Relaxed crystal structures

RbMg4P3 (P4/mmm), relaxed in r2SCAN+rVV10:
{"group": "P4/mmm", "cell": {"a": 4.332, "c": 10.191}, "sites": [["Rb", "1a", 0, 0, 0], ["Mg", "4i", 0, 0.5, 0.3406], ["P", "1b", 0, 0, 0.5], ["P", "2h", 0.5, 0.5, 0.2164]]}

Sr2P2Se6 (P21/c), relaxed in r2SCAN+rVV10:
{"group": "P2_1/c", "cell": {"a": 6.988, "b": 7.802, "c": 11.88, "beta": 124.42}, "sites": [["Sr", "4e", 0.2133, 0.1081, 0.2508], ["P", "4e", 0.1224, 0.6064, 0.0637], ["Se", "4e", 0.1094, 0.1969, 0.9459], ["Se", "4e", 0.2799, 0.6998, 0.9593], ["Se", "4e", 0.3671, 0.0017, 0.7657]]}

Y5BiP4 (R-3m), relaxed in r2SCAN+rVV10:
{"group": "R-3m", "cell": {"a": 4.049, "c": 51.089}, "sites": [["Y", "3a", 0, 0, 0], ["Y", "6c", 0, 0, 0.2078], ["Y", "6c", 0, 0, 0.3961], ["Bi", "3b", 0, 0, 0.5], ["P", "6c", 0, 0, 0.0956], ["P", "6c", 0, 0, 0.3015]]}

LiPrAg2P2 (P-3m1), relaxed in r2SCAN+rVV10:
{"group": "P-3m1", "cell": {"a": 4.273, "c": 6.95}, "sites": [["Li", "1a", 0, 0, 0], ["Pr", "1b", 0, 0, 0.5], ["Ag", "2d", "1/3", "2/3", 0.1594], ["P", "2d", "1/3", "2/3", 0.7474]]}

Y5BiP4 (I4/m), relaxed in r2SCAN+rVV10:
{"group": "I4/m", "cell": {"a": 9.15, "c": 5.824}, "sites": [["Bi", "2a", 0, 0, 0], ["Y", "2b", 0, 0, 0.5], ["Y", "8h", 0.3153, 0.1065, 0], ["P", "8h", 0.1996, 0.3964, 0]]}
